Relaxed point defects in NaAgTe (Pnma)

Each is one defect in a periodic cell, named by the atoms that it adds and removes. Nearby atoms may have rearranged, and its site needn't be the most stable one. Unless it was free, the lattice is the bulk crystal's, which may come from another functional.

One Te vacancy (Ag24Na24Te23), relaxed in r2SCAN+rVV10:
71
Lattice="-7.7498 0 8.4236 0 0 16.8472 -15.4996 13.6026 16.8472" pbc="T T T"
Te -1.899 1.134 7.34
Ag -4.783 1.134 7.889
Te -5.763 3.363 9.452
Na -8.043 1.134 9.843
Na -7.95 5.65 9.964
Na -4.122 1.134 11.109
Te -9.565 3.378 11.618
Te -9.666 7.935 11.581
Ag -6.699 3.257 12.206
Ag -8.502 1.134 13.07
Ag -8.711 5.7 13.103
Ag -5.825 1.134 13.784
Na -11.375 3.388 14.138
Na -11.402 7.935 14.161
Na -7.551 3.468 15.345
Te -2.215 1.134 15.728
Te -9.729 5.674 15.819
Ag -12.571 5.66 16.389
Ag -12.571 10.21 16.389
Ag -10.67 3.374 17.298
Ag -10.685 7.935 17.323
Te -5.725 3.374 17.83
Te -13.517 7.935 17.905
Na -7.912 1.134 18.365
Na -7.92 5.629 18.374
Na -15.7 10.22 18.388
Na -4.097 1.134 19.331
Na -11.817 5.658 19.51
Na -11.817 10.211 19.51
Te -9.655 3.377 20.022
Te -9.624 7.935 20.02
Te -17.315 12.492 20.041
Ag -6.771 3.428 20.512
Ag -14.584 7.935 20.608
Ag -14.448 12.613 20.63
Ag -8.659 5.65 21.501
Ag -16.461 10.17 21.527
Ag -8.642 1.134 21.551
Te -5.804 1.134 22.024
Te -13.602 5.618 22.072
Te -13.602 10.252 22.072
Na -11.349 3.483 22.632
Na -11.376 7.935 22.587
Na -19.125 12.481 22.562
Na -7.548 3.327 23.699
Na -15.281 7.935 23.752
Na -15.301 12.402 23.769
Te -9.678 5.682 24.231
Te -17.479 10.196 24.243
Ag -12.535 5.666 24.813
Ag -12.535 10.204 24.813
Ag -10.701 7.935 25.713
Ag -18.42 12.496 25.722
Ag -10.637 3.424 25.751
Te -13.521 7.935 26.295
Te -21.262 12.507 26.299
Na -15.67 10.24 26.798
Na -11.87 5.629 27.934
Na -11.87 10.241 27.934
Te -17.405 12.492 28.445
Ag -14.521 12.441 28.936
Ag -14.532 7.935 29.02
Ag -16.409 10.22 29.925
Te -13.583 5.656 30.529
Te -13.583 10.214 30.529
Na -19.099 12.386 31.055
Na -15.298 12.543 32.122
Na -15.239 7.935 32.16
Te -17.428 10.188 32.654
Ag -18.387 12.445 34.174
Te -21.224 12.496 34.677
